Relaxed point defects in NaAgLa4O8 (Pmna)

Each is one defect in a periodic cell, named by the atoms that it adds and removes. Nearby atoms may have rearranged, and its site needn't be the most stable one. Unless it was free, the lattice is the bulk crystal's, which may come from another functional.

One interstitial Na atom (Ag8La32Na9O64, charge +1), loosely relaxed in r2SCAN:
113
Lattice="0 11.7423 0 12.4444 0 0 0 5.8712 -11.7352" pbc="T T T"
Na 0.026 5.871 -11.703
La 4.371 5.872 -11.723
La 8.109 5.869 -11.713
O 6.243 10.412 -10.553
O 6.243 16.278 -10.544
O 0.023 13.42 -10.35
O 3.126 7.289 -10.268
O 9.36 7.286 -10.267
O 0.02 7.603 -10.343
O 3.127 10.237 -10.277
O 9.35 10.235 -10.272
O 3.139 13.164 -10.286
O 9.348 13.164 -10.284
O 3.124 16.105 -10.261
O 9.365 16.108 -10.257
O 6.244 7.631 -10.123
O 6.244 13.503 -10.127
O 0.011 10.39 -10.024
O 0.017 16.214 -10.003
La 1.887 11.754 -8.877
La 10.583 11.751 -8.865
La 1.897 5.868 -8.809
Na 6.228 5.873 -8.8
La 10.588 5.871 -8.804
Ag 0.016 8.839 -8.768
La 4.352 8.821 -8.809
La 8.138 8.808 -8.801
Na 6.256 11.747 -8.818
Ag 0.017 14.638 -8.769
La 4.347 14.672 -8.792
La 8.139 14.676 -8.793
O 0.031 7.263 -7.546
O 0.015 13.035 -7.533
O 6.245 4.14 -7.45
O 3.151 7.372 -7.353
O 6.24 10.023 -7.449
O 3.134 4.469 -7.332
O 9.355 4.468 -7.33
O 9.348 7.371 -7.343
O 3.073 10.356 -7.315
O 9.394 10.356 -7.309
O 3.085 13.235 -7.325
O 9.392 13.24 -7.319
O 0.018 4.137 -7.211
O 0.01 10.07 -7.163
O 6.251 7.224 -7.072
O 6.238 13.09 -7.079
La 1.911 2.997 -5.857
La 10.572 2.998 -5.855
Na 0.011 5.869 -5.868
La 4.383 5.867 -5.869
La 8.109 5.868 -5.866
La 1.905 8.732 -5.881
La 10.57 8.744 -5.871
Ag 6.245 8.808 -5.867
Na 1.238 11.73 -5.879
La 4.394 11.74 -5.873
La 8.087 11.746 -5.863
Na 11.234 11.746 -5.863
Ag 6.247 14.673 -5.868
O 6.251 4.515 -4.663
O 6.234 10.391 -4.655
O 0.024 13.409 -4.571
O 0.017 7.597 -4.521
O 3.149 4.365 -4.392
O 9.349 4.371 -4.389
O 3.133 7.269 -4.413
O 9.351 7.27 -4.402
O 3.082 10.245 -4.421
O 9.384 10.243 -4.409
O 3.085 13.123 -4.425
O 9.403 13.124 -4.418
O 6.244 7.601 -4.284
O 6.247 13.458 -4.285
O 0.028 4.475 -4.189
O 0.009 10.444 -4.202
Ag 0.021 2.898 -2.967
Ag 0.018 8.841 -2.966
La 4.347 2.922 -2.933
La 8.142 2.93 -2.938
La 1.909 5.869 -2.931
Na 6.231 5.866 -2.936
La 10.585 5.868 -2.927
La 4.336 8.808 -2.948
La 8.143 8.801 -2.932
La 1.887 11.729 -2.872
Na 6.25 11.735 -2.917
La 10.587 11.726 -2.863
O 0.016 1.348 -1.711
O 0.028 7.263 -1.734
O 6.246 4.109 -1.612
O 6.237 9.977 -1.61
O 3.127 1.501 -1.463
O 9.349 1.502 -1.457
O 3.133 4.45 -1.469
O 9.358 4.452 -1.466
O 3.13 7.374 -1.477
O 9.367 7.373 -1.473
O 3.134 10.32 -1.452
O 0.02 4.136 -1.396
O 0.018 10.058 -1.384
O 9.345 10.32 -1.442
O 6.239 1.33 -1.183
O 6.249 7.203 -1.192
La 1.905 2.936 -0.005
Ag 6.244 2.935 0.001
La 10.578 2.937 0
Na 0.01 5.865 -0.034
La 4.372 5.869 -0.015
La 8.118 5.87 -0.016
La 1.911 8.8 -0.005
Ag 6.243 8.805 0
La 10.575 8.804 0.001

One interstitial Ag atom (Ag9La32Na8O64, charge +3), loosely relaxed in r2SCAN:
113
Lattice="0 11.7423 0 12.4444 0 0 0 5.8712 -11.7352" pbc="T T T"
La 4.367 5.903 -11.666
Na 12.387 11.688 -11.708
La 4.374 11.761 -11.714
La 1.878 14.667 -11.698
Ag 6.231 14.684 -11.719
La 1.892 8.824 -11.624
O 6.261 10.391 -10.51
O 6.236 16.272 -10.519
O 9.319 7.259 -10.367
O 9.409 10.223 -10.333
O 9.364 13.134 -10.33
O 0.01 13.374 -10.344
O 9.341 16.082 -10.331
O 12.437 7.46 -10.237
O 3.17 10.251 -10.193
O 3.151 13.192 -10.246
O 3.109 16.105 -10.225
O 3.12 7.288 -10.149
O 6.181 7.634 -10.144
O 6.243 13.487 -10.134
O 0.029 16.163 -10.093
O 0.122 10.246 -9.991
La 10.546 5.827 -8.954
La 8.15 8.833 -8.883
La 10.63 11.735 -8.888
La 1.826 5.75 -8.848
Na 6.278 5.904 -8.815
La 4.389 8.824 -8.79
La 1.945 11.832 -8.779
Na 6.111 11.75 -8.782
Ag 0.01 14.637 -8.802
La 8.143 14.636 -8.832
La 4.399 14.733 -8.778
Ag 0.082 8.735 -8.709
O 0.019 13.091 -7.554
O 6.396 10.003 -7.467
O 6.358 4.211 -7.431
O 9.446 4.427 -7.354
O 12.334 7.11 -7.411
O 9.31 7.318 -7.418
O 9.459 10.278 -7.394
O 9.392 13.182 -7.402
O 0.076 4.158 -7.258
O 3.188 4.543 -7.289
O 3.366 10.519 -7.308
O 3.165 13.355 -7.29
O 2.76 7.428 -7.198
O 0.145 10.032 -7.201
O 6.002 7.252 -7.085
O 6.317 13.173 -7.105
La 8.08 5.8 -5.966
La 8.159 11.653 -5.951
Ag 6.288 2.993 -5.869
Na 11.37 5.584 -5.899
Ag 1.276 6.972 -5.884
La 10.536 8.745 -5.945
Ag 6.191 8.83 -5.871
Na 12.089 11.736 -5.869
La 10.562 14.545 -5.897
La 1.865 3.026 -5.823
La 4.375 5.888 -5.786
La 2.069 9.541 -5.761
La 4.527 12.042 -5.771
O 6.231 4.573 -4.664
O 6.424 10.403 -4.67
O 9.37 4.349 -4.475
O 9.273 7.253 -4.48
O 12.257 7.306 -4.503
O 2.695 7.365 -4.491
O 9.48 10.207 -4.459
O 9.329 13.107 -4.452
O 12.415 13.389 -4.468
O 3.131 4.47 -4.312
O 5.98 7.633 -4.278
O 3.096 13.283 -4.339
O 6.16 13.508 -4.3
O 0.027 4.447 -4.21
O 0.231 10.307 -4.228
O 3.407 10.477 -4.232
La 8.116 2.909 -2.971
Ag 0.045 8.732 -2.994
La 8.115 8.842 -3.014
Ag 12.434 2.912 -2.939
La 4.357 2.988 -2.86
La 10.51 5.846 -2.925
Na 6.367 5.91 -2.93
Na 6.182 11.748 -2.942
La 10.601 11.734 -2.943
La 1.777 5.745 -2.792
La 4.369 8.836 -2.768
La 1.913 11.845 -2.83
O 12.417 1.38 -1.655
O 12.34 7.238 -1.691
O 6.264 4.161 -1.586
O 6.218 10.008 -1.587
O 9.34 1.464 -1.54
O 9.336 4.399 -1.499
O 9.262 7.343 -1.531
O 3.066 7.357 -1.483
O 0.022 10.001 -1.481
O 9.34 10.291 -1.53
O 3.118 1.532 -1.377
O 0.046 4.179 -1.395
O 3.102 4.442 -1.365
O 3.098 10.341 -1.37
O 6.215 1.364 -1.213
O 6.155 7.238 -1.195
La 10.575 2.872 -0.06
La 10.553 8.746 -0.074
La 8.08 11.701 -0.077
Ag 6.237 2.949 -0.004
La 8.089 5.837 -0.014
Na 0.025 11.697 -0.023

One interstitial Ag atom (Ag9La32Na8O64, charge +2, atomic moments summing to 0.9 μB), loosely relaxed in r2SCAN:
113
Lattice="0 11.7423 0 12.4444 0 0 0 5.8712 -11.7352" pbc="T T T"
La 4.365 5.903 -11.674
Ag 6.238 8.814 -11.734
Na 12.416 11.716 -11.696
La 4.372 11.773 -11.668
La 1.879 14.691 -11.67
Ag 6.227 14.682 -11.728
La 1.898 8.836 -11.629
O 6.285 10.403 -10.529
O 6.266 16.28 -10.539
O 9.315 7.274 -10.379
O 12.429 13.432 -10.357
O 9.356 16.092 -10.351
O 12.428 7.519 -10.306
O 9.4 10.224 -10.343
O 9.345 13.143 -10.344
O 3.112 7.292 -10.176
O 3.166 10.249 -10.167
O 3.123 13.185 -10.207
O 3.137 16.11 -10.211
O 6.176 7.637 -10.129
O 6.214 13.497 -10.13
O 0.061 16.218 -10.052
O 0.109 10.301 -9.979
La 10.56 5.863 -8.963
La 8.135 8.827 -8.884
La 10.602 11.742 -8.887
La 8.135 14.668 -8.863
La 1.861 5.796 -8.828
Na 6.244 5.888 -8.816
Na 6.169 11.746 -8.791
Ag 0.007 14.667 -8.791
Ag 0.054 8.745 -8.736
La 4.353 8.798 -8.74
La 1.917 11.797 -8.747
La 4.375 14.704 -8.746
O 12.406 13.092 -7.574
O 12.342 7.099 -7.507
O 6.349 10.001 -7.463
O 6.35 4.184 -7.439
O 9.446 4.443 -7.384
O 9.324 7.332 -7.424
O 9.415 10.295 -7.406
O 9.338 13.199 -7.419
O 3.181 4.534 -7.266
O 3.262 10.462 -7.259
O 3.128 13.331 -7.267
O 0.073 4.149 -7.209
O 2.931 7.43 -7.218
O 0.1 10.008 -7.193
O 6.09 7.232 -7.075
O 6.247 13.142 -7.093
La 8.087 5.81 -5.975
La 8.129 11.668 -5.951
Ag 6.271 2.968 -5.869
Na 11.314 5.633 -5.928
Ag 1.331 6.634 -5.861
Ag 6.206 8.82 -5.867
La 10.549 8.767 -5.948
Na 12.237 11.747 -5.864
La 10.561 14.544 -5.935
La 1.882 3.032 -5.797
La 4.401 5.909 -5.771
La 1.99 9.311 -5.755
La 4.457 11.955 -5.768
O 6.282 4.551 -4.661
O 6.374 10.4 -4.669
O 9.413 4.361 -4.498
O 9.274 7.255 -4.494
O 12.237 7.425 -4.489
O 9.442 10.216 -4.47
O 9.321 13.116 -4.47
O 12.411 13.45 -4.5
O 2.858 7.335 -4.4
O 3.159 4.446 -4.298
O 6.038 7.616 -4.276
O 3.309 10.399 -4.262
O 3.096 13.25 -4.323
O 6.162 13.492 -4.294
O 0.07 4.528 -4.198
O 0.191 10.327 -4.206
La 8.133 2.938 -3.002
Ag 0.001 2.954 -2.951
Ag 0.023 8.76 -2.963
La 8.109 8.84 -3.024
La 10.589 11.748 -2.966
Na 6.351 5.891 -2.921
La 10.543 5.887 -2.948
Na 6.201 11.745 -2.938
La 4.358 2.962 -2.849
La 1.827 5.783 -2.775
La 4.339 8.804 -2.799
La 1.901 11.808 -2.842
O 12.398 1.393 -1.699
O 12.347 7.248 -1.675
O 9.328 1.483 -1.556
O 6.288 4.135 -1.594
O 6.229 9.991 -1.605
O 9.353 4.425 -1.524
O 9.271 7.362 -1.545
O 9.344 10.307 -1.548
O 3.1 1.526 -1.378
O 0.064 4.188 -1.382
O 3.132 4.451 -1.351
O 3.068 7.368 -1.417
O 0.036 10.024 -1.434
O 3.11 10.338 -1.377
O 6.192 1.348 -1.197
O 6.151 7.22 -1.188
La 10.576 2.892 -0.08
La 10.558 8.757 -0.086
La 8.09 11.707 -0.087
La 8.097 5.835 -0.039
Na 0.033 11.725 -0.027

One interstitial La atom (Ag8La33Na8O64, charge +3), relaxed in r2SCAN:
113
Lattice="0 11.7423 0 12.4444 0 0 0 5.8712 -11.7352" pbc="T T T"
La 4.435 5.88 -11.674
La 8.131 5.866 -11.709
Na 12.381 5.864 -11.676
La 10.577 8.803 -11.734
Ag 6.277 14.676 -11.734
La 10.621 14.678 -11.73
O 6.251 10.402 -10.548
O 6.292 16.267 -10.528
O 3.142 7.309 -10.267
O 9.373 7.29 -10.26
O 0.042 7.572 -10.294
O 9.346 10.232 -10.265
O 3.153 10.252 -10.305
O 3.214 13.167 -10.327
O 9.393 13.171 -10.295
O 0.104 13.373 -10.313
O 9.413 16.116 -10.257
O 3.172 16.104 -10.236
O 6.234 7.626 -10.126
O 0 10.357 -10.068
O 6.288 13.5 -10.13
O 0.071 16.164 -10.023
La 1.906 11.775 -9.054
La 10.559 11.724 -8.87
La 1.934 5.867 -8.824
Na 6.244 5.875 -8.793
La 10.618 5.87 -8.81
Ag 0.022 8.841 -8.767
La 4.369 8.839 -8.828
La 8.137 8.789 -8.779
Na 6.305 11.748 -8.833
Ag 0.03 14.63 -8.762
La 4.373 14.648 -8.774
La 8.147 14.692 -8.826
O 0.116 7.299 -7.505
O 12.37 13.048 -7.479
O 6.255 4.156 -7.431
O 3.246 7.339 -7.366
O 6.185 10.069 -7.413
O 3.184 4.478 -7.313
O 9.372 4.465 -7.336
O 9.411 7.36 -7.335
O 2.94 10.369 -7.292
O 9.331 10.355 -7.291
O 2.942 13.222 -7.322
O 9.319 13.214 -7.315
O 0.018 4.165 -7.238
O 12.376 10.126 -7.19
O 6.339 7.261 -7.094
O 6.112 13.096 -7.097
La 10.556 2.987 -5.889
La 4.5 5.868 -5.872
La 8.135 5.87 -5.865
Na 12.249 5.869 -5.869
La 1.931 8.548 -5.911
Ag 6.226 8.814 -5.863
La 1.086 11.732 -5.872
La 4.376 11.74 -5.871
La 7.937 11.741 -5.863
Na 10.72 11.743 -5.857
Ag 6.231 14.667 -5.872
La 1.935 3.179 -5.833
La 10.547 8.755 -5.84
O 6.336 4.477 -4.64
O 6.101 10.385 -4.64
O 0.018 7.57 -4.497
O 12.389 13.35 -4.546
O 3.245 4.396 -4.378
O 9.41 4.377 -4.395
O 3.183 7.258 -4.431
O 9.371 7.272 -4.392
O 2.928 10.259 -4.421
O 9.31 10.265 -4.409
O 2.956 13.113 -4.447
O 9.337 13.125 -4.435
O 6.254 7.584 -4.303
O 12.356 10.429 -4.261
O 6.194 13.408 -4.325
O 0.111 4.435 -4.235
Ag 0.021 2.896 -2.97
La 8.139 2.947 -2.95
Ag 0.032 8.848 -2.974
La 4.37 8.837 -2.973
La 4.374 2.902 -2.915
La 1.933 5.868 -2.919
Na 6.245 5.864 -2.942
La 10.621 5.865 -2.922
La 8.144 8.782 -2.9
Na 6.305 11.731 -2.901
La 10.558 11.75 -2.852
La 1.904 11.713 -2.69
O 0.003 1.381 -1.668
O 0.085 7.316 -1.712
O 6.234 4.113 -1.609
O 6.279 9.979 -1.604
O 9.345 1.504 -1.463
O 3.146 4.43 -1.476
O 9.374 4.449 -1.47
O 3.179 7.375 -1.509
O 9.421 7.363 -1.47
O 3.154 1.49 -1.439
O 0.04 4.168 -1.446
O 0.095 10.108 -1.426
O 3.207 10.315 -1.419
O 9.387 10.307 -1.43
O 6.247 1.336 -1.187
O 6.306 7.214 -1.207
La 4.444 5.857 -0.068
Na 12.369 5.872 -0.06
La 1.906 2.934 -0.004
Ag 6.253 2.934 0
La 8.134 5.873 -0.019
La 1.955 8.802 -0.005

One interstitial La atom (Ag8La33Na8O64, charge +2, atomic moments summing to 0.9 μB), loosely relaxed in r2SCAN:
113
Lattice="0 11.7423 0 12.4444 0 0 0 5.8712 -11.7352" pbc="T T T"
La 4.427 5.879 -11.671
La 8.144 5.864 -11.711
Na 12.371 5.88 -11.681
La 10.588 8.804 -11.734
La 10.651 14.678 -11.731
O 6.25 10.41 -10.556
O 6.3 16.274 -10.535
O 3.141 7.309 -10.266
O 9.378 7.286 -10.258
O 0.041 7.566 -10.311
O 9.346 10.228 -10.266
O 3.148 10.251 -10.308
O 3.215 13.164 -10.325
O 9.401 13.171 -10.294
O 0.114 13.353 -10.342
O 9.421 16.113 -10.261
O 3.176 16.099 -10.235
O 6.239 7.633 -10.12
O 12.441 10.364 -10.072
O 6.292 13.506 -10.125
O 0.076 16.188 -10.045
La 1.888 11.777 -9.064
La 10.57 11.725 -8.866
La 1.915 5.861 -8.826
Na 6.241 5.876 -8.793
La 10.644 5.864 -8.816
Ag 0.022 8.835 -8.766
La 4.36 8.84 -8.828
La 8.15 8.785 -8.775
Na 6.309 11.747 -8.832
Ag 0.031 14.625 -8.763
La 4.362 14.643 -8.771
La 8.157 14.695 -8.831
O 0.133 7.273 -7.507
O 12.329 13.005 -7.461
O 6.256 4.145 -7.441
O 3.251 7.339 -7.365
O 6.188 10.059 -7.42
O 3.186 4.478 -7.312
O 9.377 4.465 -7.343
O 9.429 7.361 -7.332
O 2.949 10.364 -7.301
O 9.326 10.357 -7.29
O 2.933 13.226 -7.325
O 9.301 13.216 -7.316
O 0.023 4.183 -7.217
O 12.36 10.114 -7.165
O 6.352 7.252 -7.083
O 6.099 13.087 -7.087
La 10.573 2.98 -5.9
La 4.497 5.868 -5.871
La 8.153 5.869 -5.866
Na 12.226 5.869 -5.869
La 1.917 8.538 -5.913
Ag 6.23 8.814 -5.862
La 1.077 11.734 -5.87
La 4.359 11.74 -5.872
La 7.938 11.741 -5.864
Na 10.723 11.74 -5.858
Ag 6.231 14.667 -5.873
La 1.917 3.193 -5.831
La 10.567 8.76 -5.829
O 6.348 4.486 -4.652
O 6.09 10.394 -4.649
O 12.371 13.363 -4.571
O 0.025 7.553 -4.519
O 3.248 4.398 -4.379
O 9.428 4.376 -4.399
O 3.186 7.259 -4.43
O 9.375 7.271 -4.386
O 2.924 10.255 -4.418
O 9.293 10.264 -4.409
O 2.956 13.117 -4.441
O 9.331 13.123 -4.437
O 6.255 7.594 -4.294
O 12.318 10.473 -4.279
O 6.195 13.419 -4.316
O 0.127 4.463 -4.232
Ag 0.023 2.902 -2.971
La 8.151 2.951 -2.956
La 4.358 8.842 -2.973
Ag 0.03 8.854 -2.974
La 4.362 2.898 -2.916
La 1.916 5.878 -2.914
Na 6.24 5.863 -2.943
La 10.645 5.873 -2.916
La 8.153 8.78 -2.896
Na 6.309 11.733 -2.902
La 10.57 11.75 -2.857
La 1.887 11.708 -2.679
O 0.001 1.374 -1.664
O 0.088 7.292 -1.689
O 6.236 4.105 -1.616
O 6.284 9.975 -1.609
O 9.345 1.508 -1.463
O 3.144 4.431 -1.478
O 9.377 4.453 -1.472
O 3.183 7.38 -1.507
O 9.426 7.366 -1.467
O 3.148 1.489 -1.435
O 0.038 4.173 -1.429
O 0.107 10.128 -1.397
O 3.208 10.318 -1.418
O 9.396 10.308 -1.432
O 6.247 1.328 -1.179
O 6.311 7.206 -1.2
La 4.433 5.857 -0.069
Na 12.354 5.856 -0.056
La 1.889 2.935 -0.004
Ag 6.257 2.934 0
La 8.146 5.876 -0.018
La 1.931 8.801 -0.004
Ag 6.281 8.804 0.001

O in place of one Na atom (Ag8La32Na7O65, charge +1), loosely relaxed in r2SCAN:
112
Lattice="0 11.7423 0 12.4444 0 0 0 5.8712 -11.7352" pbc="T T T"
La 8.158 5.945 -11.706
La 10.413 9.021 -11.691
Na 0.102 11.781 -11.731
La 8.035 11.865 -11.701
La 10.595 14.766 -11.717
O 0.21 7.289 -10.621
O 6.14 10.441 -10.582
O 6.272 16.296 -10.549
O 0.001 13.443 -10.358
O 3.173 7.305 -10.299
O 3.085 10.26 -10.279
O 3.082 13.167 -10.279
O 9.338 13.22 -10.25
O 3.183 16.102 -10.301
O 9.422 7.364 -10.216
O 9.196 10.335 -10.203
O 6.237 13.477 -10.178
O 9.334 16.144 -10.246
O 6.287 7.649 -10.136
O 12.324 10.327 -10.076
O 0.019 16.183 -9.986
La 1.93 5.805 -8.882
Ag 12.401 8.738 -8.909
La 10.585 5.799 -8.794
Na 6.187 5.881 -8.816
La 4.354 8.819 -8.814
La 1.864 11.749 -8.811
Na 6.282 11.731 -8.818
La 10.532 11.785 -8.789
Ag -0.001 14.629 -8.765
La 4.343 14.636 -8.81
La 8.094 14.7 -8.798
La 8.119 8.782 -8.726
O 0.054 7.127 -7.749
O 6.191 4.145 -7.461
O 6.217 10.011 -7.45
O 12.442 13.035 -7.543
O 3.089 4.4 -7.359
O 3.144 7.34 -7.372
O 3.103 13.212 -7.357
O 9.328 4.435 -7.31
O 9.372 7.347 -7.296
O 0.004 9.907 -7.31
O 3.095 10.308 -7.349
O 9.361 10.324 -7.286
O 9.311 13.253 -7.318
O 12.413 4.073 -7.163
O 6.255 7.217 -7.075
O 6.212 13.092 -7.099
Na 0.027 5.824 -5.891
La 4.349 5.83 -5.906
La 8.095 5.871 -5.853
La 1.919 8.753 -5.898
Ag 6.23 8.799 -5.864
La 4.359 11.709 -5.897
Na 12.422 11.699 -5.859
La 1.879 14.624 -5.876
Ag 6.216 14.67 -5.885
La 10.533 2.923 -5.829
La 10.55 8.787 -5.829
La 8.093 11.742 -5.846
O 6.193 4.505 -4.669
O 6.227 10.385 -4.659
O 0.021 7.532 -4.57
O 3.071 4.343 -4.442
O 9.324 4.363 -4.378
O 3.13 7.256 -4.427
O 9.325 7.293 -4.371
O 3.11 10.201 -4.408
O 9.35 10.235 -4.358
O 3.114 13.112 -4.441
O 9.339 13.128 -4.387
O 6.245 7.597 -4.282
O 12.437 13.309 -4.256
O 6.24 13.461 -4.303
O 0.002 10.318 -4.211
O 12.401 4.392 -4.087
La 4.347 2.945 -3
La 1.878 5.889 -2.96
Ag 0.006 8.756 -2.98
La 1.914 11.655 -2.96
La 8.102 2.921 -2.926
Na 6.25 5.863 -2.941
La 10.534 5.908 -2.901
La 4.357 8.771 -2.931
La 8.084 8.821 -2.907
Na 6.209 11.748 -2.939
La 10.573 11.679 -2.917
Ag 12.397 2.902 -2.78
O 12.437 7.181 -1.768
O 6.189 4.114 -1.631
O 6.193 10.039 -1.59
O 3.159 1.508 -1.529
O 9.419 1.575 -1.478
O 3.119 4.471 -1.502
O 3.066 7.391 -1.486
O 3.146 10.319 -1.485
O 9.249 4.532 -1.437
O 9.328 7.431 -1.444
O 12.442 9.991 -1.435
O 9.304 10.362 -1.446
O 0.199 1.281 -1.337
O 12.407 4.144 -1.258
O 6.307 1.353 -1.198
O 6.182 7.265 -1.241
O 11.901 1.042 -0.122
La 2.026 2.957 -0.048
Ag 6.231 2.96 -0.013
La 4.328 5.917 -0.013
Ag 6.22 8.841 -0.012
La 1.857 8.882 -0.004
La 4.4 11.732 -0.045

O in place of one Na atom (Ag8La32Na7O65, charge -1), loosely relaxed in r2SCAN:
112
Lattice="0 11.7423 0 12.4444 0 0 0 5.8712 -11.7352" pbc="T T T"
Na 12.439 11.701 -11.727
La 1.836 14.74 -11.712
O 6.231 10.42 -10.594
O 0.012 6.597 -10.536
O 12.438 8.006 -10.483
O 6.232 16.255 -10.539
O 12.439 13.367 -10.357
O 3.113 7.284 -10.288
O 9.333 7.279 -10.313
O 3.115 10.239 -10.297
O 9.342 10.233 -10.322
O 3.104 13.169 -10.265
O 9.33 13.17 -10.29
O 3.147 16.102 -10.266
O 9.313 16.1 -10.29
O 6.219 7.621 -10.153
O 6.211 13.465 -10.166
O 0.015 16.026 -10.073
O 0.007 10.517 -9.847
La 1.846 5.823 -8.869
La 10.606 5.825 -8.891
Na 6.211 5.872 -8.817
La 4.314 8.799 -8.815
La 8.14 8.798 -8.835
Na 6.225 11.725 -8.822
La 1.88 11.757 -8.803
La 10.558 11.764 -8.822
Ag 0 14.572 -8.785
La 4.34 14.658 -8.8
La 8.101 14.67 -8.83
Ag 0.002 8.892 -8.7
O 0.006 7.196 -7.651
O 6.228 4.126 -7.476
O 6.235 9.963 -7.504
O 12.424 13.023 -7.529
O 9.336 4.432 -7.375
O 3.108 7.354 -7.355
O 9.347 7.353 -7.377
O 9.337 10.316 -7.353
O 3.118 4.436 -7.347
O 3.116 10.319 -7.332
O 9.3 13.247 -7.349
O 3.111 13.251 -7.321
O 0.006 4.111 -7.249
O 6.22 7.181 -7.059
O 6.198 13.067 -7.086
O 0.008 9.956 -7.04
La 8.118 5.849 -5.916
La 4.339 5.858 -5.893
Na 12.432 5.859 -5.915
La 1.898 8.783 -5.856
Ag 6.221 8.795 -5.886
La 10.546 8.786 -5.868
La 8.107 11.72 -5.874
La 10.565 14.649 -5.901
La 1.872 14.671 -5.869
Ag 6.219 14.661 -5.893
Na 0.02 11.732 -5.806
La 4.322 11.735 -5.846
O 6.242 4.505 -4.686
O 6.216 10.405 -4.706
O 12.439 7.595 -4.556
O 12.43 13.514 -4.548
O 9.35 4.35 -4.445
O 3.122 4.352 -4.418
O 3.121 7.265 -4.4
O 9.318 7.264 -4.419
O 3.092 10.221 -4.374
O 9.335 10.219 -4.397
O 3.079 13.136 -4.39
O 9.338 13.133 -4.42
O 6.211 7.629 -4.268
O 6.205 13.46 -4.304
O 0.022 4.571 -4.152
O 12.439 10.405 -4.094
La 4.341 2.926 -2.972
La 8.1 2.941 -3.003
Ag 0 2.963 -2.961
Na 6.222 5.863 -2.96
La 10.581 5.879 -2.965
Na 6.233 11.73 -2.952
La 1.871 5.872 -2.942
Ag 0.001 8.785 -2.941
La 4.324 8.795 -2.922
La 8.116 8.791 -2.938
La 1.834 11.722 -2.851
La 10.592 11.729 -2.884
O 12.426 1.394 -1.764
O 0 7.186 -1.745
O 6.229 4.101 -1.644
O 6.225 10.006 -1.598
O 3.151 1.499 -1.491
O 9.269 1.496 -1.52
O 3.132 4.456 -1.495
O 9.324 4.454 -1.524
O 3.091 7.385 -1.464
O 9.355 7.384 -1.487
O 9.324 10.322 -1.472
O 0.012 9.989 -1.373
O 3.123 10.325 -1.449
O 0.01 4.139 -1.346
O 6.206 1.321 -1.205
O 6.218 7.214 -1.223
La 1.94 2.91 -0.09
La 10.505 2.893 -0.124
Ag 6.222 2.933 -0.029
La 4.333 5.896 -0.004
La 8.118 5.883 -0.027
Ag 6.221 8.799 -0.014
La 10.612 8.864 0
La 4.357 11.738 -0.005
La 8.089 11.729 -0.022

O in place of one Na atom (Ag8La32Na7O65, charge -3), loosely relaxed in r2SCAN:
112
Lattice="0 11.7423 0 12.4444 0 0 0 5.8712 -11.7352" pbc="T T T"
La 4.361 5.875 -11.731
O 12.407 5.905 -11.732
Ag 6.223 14.67 -11.729
La 1.814 14.771 -11.711
La 10.639 14.786 -11.717
O 6.23 10.423 -10.564
O 6.226 16.275 -10.541
O 0.002 13.472 -10.45
O 3.136 7.28 -10.28
O 9.3 7.285 -10.288
O 12.438 7.625 -10.324
O 3.086 10.214 -10.281
O 9.363 10.216 -10.29
O 3.1 13.164 -10.252
O 9.352 13.173 -10.259
O 3.139 16.108 -10.28
O 9.309 16.114 -10.286
O 6.221 7.623 -10.143
O 6.224 13.499 -10.117
O 12.443 16.172 -10.023
O -0.001 10.477 -9.947
La 1.801 5.889 -8.925
La 10.647 5.9 -8.939
Na 6.224 5.877 -8.804
La 4.312 8.813 -8.819
La 8.135 8.819 -8.822
La 1.847 11.742 -8.796
Na 6.221 11.742 -8.795
La 10.592 11.747 -8.798
Ag 0.001 14.614 -8.778
La 4.31 14.678 -8.795
La 8.14 14.684 -8.804
Ag -0.001 8.841 -8.748
O 0.003 7.127 -7.668
O 12.441 12.958 -7.57
O 6.226 4.119 -7.476
O 6.225 9.97 -7.489
O 3.091 4.474 -7.374
O 9.361 4.478 -7.384
O 3.099 7.389 -7.368
O 9.348 7.393 -7.375
O 3.128 10.344 -7.336
O 9.316 10.348 -7.342
O 3.118 13.26 -7.312
O 9.321 13.265 -7.319
O 0.004 4.071 -7.152
O 6.219 7.193 -7.047
O 0 9.983 -7.042
O 6.214 13.061 -7.038
La 1.857 2.936 -5.866
La 4.305 5.865 -5.905
La 8.144 5.864 -5.917
Na 12.441 5.872 -5.939
La 1.867 8.804 -5.869
Ag 6.222 8.806 -5.87
La 10.571 8.81 -5.872
Ag 6.222 14.677 -5.871
La 10.582 14.679 -5.872
Na 0 11.743 -5.797
La 4.303 11.748 -5.827
La 8.14 11.75 -5.835
O 6.229 4.552 -4.704
O 12.44 7.634 -4.681
O 6.223 10.421 -4.694
O 12.438 13.538 -4.585
O 3.125 4.347 -4.42
O 9.325 4.354 -4.426
O 3.124 7.263 -4.402
O 9.317 7.265 -4.407
O 3.093 10.224 -4.369
O 9.345 10.227 -4.374
O 3.084 13.135 -4.357
O 9.351 13.139 -4.364
O 6.219 7.643 -4.25
O 6.216 13.495 -4.265
O 0.005 4.662 -4.169
O 12.44 10.48 -4.066
Ag -0.001 3.001 -2.962
Ag 0.002 8.773 -2.987
La 4.307 2.929 -2.93
La 8.135 2.935 -2.945
La 1.856 5.865 -2.938
Na 6.222 5.87 -2.947
La 10.595 5.871 -2.948
La 4.304 8.792 -2.926
La 8.142 8.794 -2.929
Na 6.227 11.736 -2.937
La 1.796 11.717 -2.802
La 10.638 11.724 -2.812
O 0.005 7.141 -1.797
O 12.438 1.445 -1.711
O 6.224 4.115 -1.622
O 6.224 9.986 -1.6
O 3.133 1.495 -1.454
O 9.3 1.501 -1.463
O 3.097 4.44 -1.478
O 9.348 4.447 -1.489
O 9.361 7.398 -1.457
O 3.145 10.329 -1.45
O 9.302 10.33 -1.459
O 3.091 7.395 -1.449
O 0.007 9.978 -1.413
O 0 4.145 -1.288
O 6.216 1.337 -1.201
O 6.224 7.19 -1.176
La 1.809 2.83 -0.024
La 10.632 2.826 -0.034
Ag 6.222 2.942 -0.011
La 4.287 5.865 -0.001
La 8.165 5.872 -0.002
Na 12.436 5.873 -0.003
La 8.086 11.741 -0.004
